Relaxed structures from a DFT study of the etch step *Pt + *Cl → PtCl(g) (the Pt is an adatom, and takes Cl from the terrace) on Pt(111) with 0.9 Cl per nm² on its terrace

They can include metastable forms and reference structures, such as a clean host or a free molecule. Learned potentials proposed many of the starting structures, and made any amorphous part.

A slab (ClPt65), relaxed in r2SCAN+rVV10 with the first 32 atoms held:
66
Lattice="11.1024 0 0 -5.5512 9.615 0 0 0 22.5" pbc="T T F"
Pt 0 1.603 6
Pt 2.776 1.603 6
Pt 5.551 1.603 6
Pt 8.327 1.603 6
Pt -1.388 4.006 6
Pt 1.388 4.006 6
Pt 4.163 4.006 6
Pt 6.939 4.006 6
Pt -2.776 6.41 6
Pt 0 6.41 6
Pt 2.776 6.41 6
Pt 5.551 6.41 6
Pt -4.163 8.814 6
Pt -1.388 8.814 6
Pt 1.388 8.814 6
Pt 4.163 8.814 6
Pt 1.388 0.801 8.266
Pt 4.163 0.801 8.266
Pt 6.939 0.801 8.266
Pt 9.715 0.801 8.266
Pt 0 3.205 8.266
Pt 2.776 3.205 8.266
Pt 5.551 3.205 8.266
Pt 8.327 3.205 8.266
Pt -1.388 5.609 8.266
Pt 1.388 5.609 8.266
Pt 4.163 5.609 8.266
Pt 6.939 5.609 8.266
Pt -2.776 8.012 8.266
Pt 0 8.012 8.266
Pt 2.776 8.012 8.266
Pt 5.551 8.012 8.266
Pt -0.001 0.006 10.499
Pt 2.777 0.006 10.503
Pt -1.385 2.409 10.502
Pt 1.387 2.412 10.508
Pt 4.163 2.409 10.515
Pt 6.937 2.412 10.52
Pt 0.004 4.819 10.494
Pt 2.793 4.803 10.53
Pt 5.55 4.804 10.524
Pt 8.31 4.802 10.531
Pt -4.163 7.215 10.507
Pt -1.385 7.213 10.496
Pt 1.383 7.229 10.528
Pt 4.162 7.214 10.507
Pt 2.766 9.612 10.532
Pt 5.563 0.016 10.554
Pt 5.532 1.509 12.769
Pt 0.006 1.604 12.799
Pt 2.758 1.611 12.788
Pt 8.353 1.631 12.771
Pt -1.347 4.019 12.796
Pt 1.348 4.015 12.8
Pt 4.061 4.069 12.811
Pt 7.046 4.079 12.807
Pt -0.013 6.403 12.795
Pt 2.76 6.433 12.788
Pt 5.552 6.419 12.785
Pt -2.759 6.453 12.797
Pt -4.175 8.827 12.797
Pt -1.435 8.791 12.788
Pt 4.199 8.829 12.784
Pt 1.406 8.794 12.888
Pt 5.559 3.19 14.669
Cl 1.487 8.851 15.167

A slab (ClPt65), relaxed in r2SCAN+rVV10 with the first 32 atoms held:
66
Lattice="11.1024 0 0 -5.5512 9.615 0 0 0 22.5" pbc="T T F"
Pt 0 1.603 6
Pt 2.776 1.603 6
Pt 5.551 1.603 6
Pt 8.327 1.603 6
Pt -1.388 4.006 6
Pt 1.388 4.006 6
Pt 4.163 4.006 6
Pt 6.939 4.006 6
Pt -2.776 6.41 6
Pt 0 6.41 6
Pt 2.776 6.41 6
Pt 5.551 6.41 6
Pt -4.163 8.814 6
Pt -1.388 8.814 6
Pt 1.388 8.814 6
Pt 4.163 8.814 6
Pt 1.388 0.801 8.266
Pt 4.163 0.801 8.266
Pt 6.939 0.801 8.266
Pt 9.715 0.801 8.266
Pt 0 3.205 8.266
Pt 2.776 3.205 8.266
Pt 5.551 3.205 8.266
Pt 8.327 3.205 8.266
Pt -1.388 5.609 8.266
Pt 1.388 5.609 8.266
Pt 4.163 5.609 8.266
Pt 6.939 5.609 8.266
Pt -2.776 8.012 8.266
Pt 0 8.012 8.266
Pt 2.776 8.012 8.266
Pt 5.551 8.012 8.266
Pt 2.783 0.002 10.498
Pt 8.32 0.005 10.504
Pt 11.1 0.002 10.5
Pt 1.382 2.409 10.517
Pt 4.175 2.402 10.511
Pt 6.944 2.427 10.547
Pt 9.708 2.395 10.502
Pt -2.777 4.814 10.51
Pt 0.006 4.807 10.514
Pt 2.772 4.819 10.517
Pt 5.553 4.803 10.52
Pt -1.407 7.199 10.539
Pt 1.4 7.226 10.513
Pt 6.936 7.211 10.51
Pt 0.002 9.608 10.497
Pt 4.179 7.207 10.552
Pt 5.546 1.544 12.811
Pt -0.009 1.589 12.807
Pt 2.765 1.584 12.797
Pt 8.346 1.567 12.819
Pt 4.178 3.932 12.755
Pt 6.958 3.887 12.798
Pt -1.382 3.985 12.764
Pt 1.336 3.969 12.804
Pt 0.031 6.43 12.796
Pt -2.68 6.473 12.792
Pt 2.725 6.503 12.818
Pt 5.454 6.483 12.78
Pt -1.371 8.848 12.808
Pt 1.37 8.849 12.82
Pt -4.161 8.855 12.77
Pt 4.151 8.876 12.81
Cl 6.924 5.608 14.568
Pt 2.807 4.814 14.73

A slab (ClPt65), relaxed in r2SCAN+rVV10 with the first 32 atoms held:
66
Lattice="11.1024 0 0 -5.5512 9.615 0 0 0 22.5" pbc="T T F"
Pt 0 1.603 6
Pt 2.776 1.603 6
Pt 5.551 1.603 6
Pt 8.327 1.603 6
Pt -1.388 4.006 6
Pt 1.388 4.006 6
Pt 4.163 4.006 6
Pt 6.939 4.006 6
Pt -2.776 6.41 6
Pt 0 6.41 6
Pt 2.776 6.41 6
Pt 5.551 6.41 6
Pt -4.163 8.814 6
Pt -1.388 8.814 6
Pt 1.388 8.814 6
Pt 4.163 8.814 6
Pt 1.388 0.801 8.266
Pt 4.163 0.801 8.266
Pt 6.939 0.801 8.266
Pt 9.715 0.801 8.266
Pt 0 3.205 8.266
Pt 2.776 3.205 8.266
Pt 5.551 3.205 8.266
Pt 8.327 3.205 8.266
Pt -1.388 5.609 8.266
Pt 1.388 5.609 8.266
Pt 4.163 5.609 8.266
Pt 6.939 5.609 8.266
Pt -2.776 8.012 8.266
Pt 0 8.012 8.266
Pt 2.776 8.012 8.266
Pt 5.551 8.012 8.266
Pt 0.002 0.023 10.545
Pt -1.385 2.405 10.509
Pt 1.391 2.405 10.514
Pt 4.171 2.429 10.526
Pt 6.934 2.408 10.502
Pt -2.755 4.797 10.543
Pt 0.003 4.809 10.513
Pt 5.544 4.815 10.518
Pt -1.394 7.218 10.491
Pt 1.414 7.204 10.525
Pt 4.167 7.201 10.518
Pt 6.914 7.197 10.522
Pt -2.773 9.606 10.491
Pt -0.003 9.613 10.496
Pt 2.777 9.608 10.502
Pt 2.764 4.8 10.564
Pt -0.004 1.489 12.794
Pt 2.798 1.536 12.768
Pt 5.576 1.553 12.809
Pt 8.31 1.592 12.768
Pt 4.204 3.858 12.827
Pt 6.898 4.002 12.794
Pt -1.488 4.057 12.791
Pt 1.491 4.064 12.779
Pt -2.749 6.458 12.807
Pt -0.045 6.46 12.768
Pt 2.669 6.517 12.827
Pt 5.661 6.473 12.806
Pt -4.106 8.81 12.807
Pt -1.372 8.821 12.823
Pt 4.14 8.778 12.794
Pt 1.359 8.858 12.808
Cl 0.009 3.206 14.569
Pt 4.168 5.61 14.664

A slab (ClPt65), relaxed in r2SCAN+rVV10 with the first 32 atoms held:
66
Lattice="11.1024 0 0 -5.5512 9.615 0 0 0 22.5" pbc="T T F"
Pt 0 1.603 6
Pt 2.776 1.603 6
Pt 5.551 1.603 6
Pt 8.327 1.603 6
Pt -1.388 4.006 6
Pt 1.388 4.006 6
Pt 4.163 4.006 6
Pt 6.939 4.006 6
Pt -2.776 6.41 6
Pt 0 6.41 6
Pt 2.776 6.41 6
Pt 5.551 6.41 6
Pt -4.163 8.814 6
Pt -1.388 8.814 6
Pt 1.388 8.814 6
Pt 4.163 8.814 6
Pt 1.388 0.801 8.266
Pt 4.163 0.801 8.266
Pt 6.939 0.801 8.266
Pt 9.715 0.801 8.266
Pt 0 3.205 8.266
Pt 2.776 3.205 8.266
Pt 5.551 3.205 8.266
Pt 8.327 3.205 8.266
Pt -1.388 5.609 8.266
Pt 1.388 5.609 8.266
Pt 4.163 5.609 8.266
Pt 6.939 5.609 8.266
Pt -2.776 8.012 8.266
Pt 0 8.012 8.266
Pt 2.776 8.012 8.266
Pt 5.551 8.012 8.266
Pt 8.339 0 10.509
Pt -1.371 2.396 10.511
Pt 1.404 2.398 10.509
Pt 4.175 2.401 10.506
Pt 6.955 2.417 10.55
Pt 0.007 4.8 10.509
Pt 2.782 4.819 10.52
Pt 5.566 4.801 10.532
Pt -4.154 7.206 10.506
Pt -1.354 7.195 10.497
Pt 1.425 7.192 10.541
Pt 4.159 7.203 10.521
Pt -5.536 9.607 10.509
Pt -2.742 9.597 10.489
Pt 0.033 9.597 10.497
Pt 8.324 4.789 10.551
Pt 4.157 3.833 12.724
Pt 5.701 6.507 12.726
Pt 2.794 1.529 12.787
Pt 5.604 1.52 12.786
Pt 0.034 1.588 12.803
Pt 8.385 1.569 12.804
Pt -1.324 3.98 12.804
Pt 1.416 3.982 12.795
Pt -2.674 6.413 12.786
Pt 0.052 6.387 12.812
Pt -4.087 8.841 12.788
Pt -1.324 8.781 12.798
Pt 1.438 8.788 12.812
Pt 4.203 8.809 12.795
Pt 6.997 3.98 12.907
Pt 2.793 6.405 12.909
Pt 4.474 5.432 14.656
Cl 6.426 4.303 15.289

A slab (ClPt65), relaxed in r2SCAN+rVV10 with the first 32 atoms held:
66
Lattice="11.1024 0 0 -5.5512 9.615 0 0 0 22.5" pbc="T T F"
Pt 0 1.603 6
Pt 2.776 1.603 6
Pt 5.551 1.603 6
Pt 8.327 1.603 6
Pt -1.388 4.006 6
Pt 1.388 4.006 6
Pt 4.163 4.006 6
Pt 6.939 4.006 6
Pt -2.776 6.41 6
Pt 0 6.41 6
Pt 2.776 6.41 6
Pt 5.551 6.41 6
Pt -4.163 8.814 6
Pt -1.388 8.814 6
Pt 1.388 8.814 6
Pt 4.163 8.814 6
Pt 1.388 0.801 8.266
Pt 4.163 0.801 8.266
Pt 6.939 0.801 8.266
Pt 9.715 0.801 8.266
Pt 0 3.205 8.266
Pt 2.776 3.205 8.266
Pt 5.551 3.205 8.266
Pt 8.327 3.205 8.266
Pt -1.388 5.609 8.266
Pt 1.388 5.609 8.266
Pt 4.163 5.609 8.266
Pt 6.939 5.609 8.266
Pt -2.776 8.012 8.266
Pt 0 8.012 8.266
Pt 2.776 8.012 8.266
Pt 5.551 8.012 8.266
Pt 0.002 0 10.509
Pt 8.323 0 10.509
Pt 1.388 2.401 10.509
Pt 4.162 2.426 10.531
Pt 6.937 2.401 10.509
Pt 9.713 2.403 10.507
Pt -2.775 4.809 10.509
Pt -0.003 4.809 10.509
Pt 2.776 4.808 10.519
Pt 5.549 4.808 10.519
Pt -1.389 7.215 10.5
Pt 1.406 7.199 10.531
Pt 4.163 7.21 10.519
Pt 6.919 7.2 10.531
Pt -2.772 9.613 10.5
Pt -0.005 9.612 10.5
Pt -0.009 1.605 12.797
Pt 2.761 1.577 12.795
Pt 5.561 1.577 12.795
Pt 8.331 1.605 12.797
Pt 4.161 3.928 12.814
Pt -1.39 3.997 12.797
Pt 1.37 3.996 12.785
Pt 6.952 3.996 12.785
Pt -2.749 6.41 12.795
Pt -0.03 6.41 12.795
Pt 2.706 6.447 12.814
Pt 5.618 6.449 12.815
Pt -4.15 8.837 12.795
Pt -1.39 8.813 12.8
Pt 1.37 8.836 12.795
Pt 4.161 8.83 12.785
Pt 4.161 5.608 14.728
Cl 4.161 5.608 16.919

A slab (ClPt65), relaxed in r2SCAN+rVV10 with the first 32 atoms held:
66
Lattice="11.1024 0 0 -5.5512 9.615 0 0 0 22.5" pbc="T T F"
Pt 0 1.603 6
Pt 2.776 1.603 6
Pt 5.551 1.603 6
Pt 8.327 1.603 6
Pt -1.388 4.006 6
Pt 1.388 4.006 6
Pt 4.163 4.006 6
Pt 6.939 4.006 6
Pt -2.776 6.41 6
Pt 0 6.41 6
Pt 2.776 6.41 6
Pt 5.551 6.41 6
Pt -4.163 8.814 6
Pt -1.388 8.814 6
Pt 1.388 8.814 6
Pt 4.163 8.814 6
Pt 1.388 0.801 8.266
Pt 4.163 0.801 8.266
Pt 6.939 0.801 8.266
Pt 9.715 0.801 8.266
Pt 0 3.205 8.266
Pt 2.776 3.205 8.266
Pt 5.551 3.205 8.266
Pt 8.327 3.205 8.266
Pt -1.388 5.609 8.266
Pt 1.388 5.609 8.266
Pt 4.163 5.609 8.266
Pt 6.939 5.609 8.266
Pt -2.776 8.012 8.266
Pt 0 8.012 8.266
Pt 2.776 8.012 8.266
Pt 5.551 8.012 8.266
Pt 2.776 -0.001 10.499
Pt 5.531 0.022 10.51
Pt 8.317 0.014 10.505
Pt 1.362 2.404 10.499
Pt 4.148 2.429 10.539
Pt 6.923 2.413 10.511
Pt 9.698 2.405 10.504
Pt -0.019 4.822 10.524
Pt 2.77 4.812 10.527
Pt 5.522 4.809 10.539
Pt 8.298 4.814 10.51
Pt -4.161 7.212 10.499
Pt 1.366 7.222 10.524
Pt 4.151 7.235 10.499
Pt -5.544 9.611 10.496
Pt -1.367 7.2 10.565
Pt 1.32 3.868 12.71
Pt 2.862 6.54 12.71
Pt -0.052 1.565 12.792
Pt 2.767 1.576 12.793
Pt 5.521 1.632 12.817
Pt 8.28 1.631 12.803
Pt -1.446 4.002 12.776
Pt 6.899 4.019 12.817
Pt -2.826 6.419 12.808
Pt 5.571 6.434 12.793
Pt -4.173 8.821 12.803
Pt -1.42 8.854 12.809
Pt 1.363 8.868 12.776
Pt 4.171 8.879 12.792
Pt 4.132 4.026 12.933
Pt -0.076 6.455 12.898
Pt 2.377 5.039 14.678
Cl 0.452 6.148 15.286
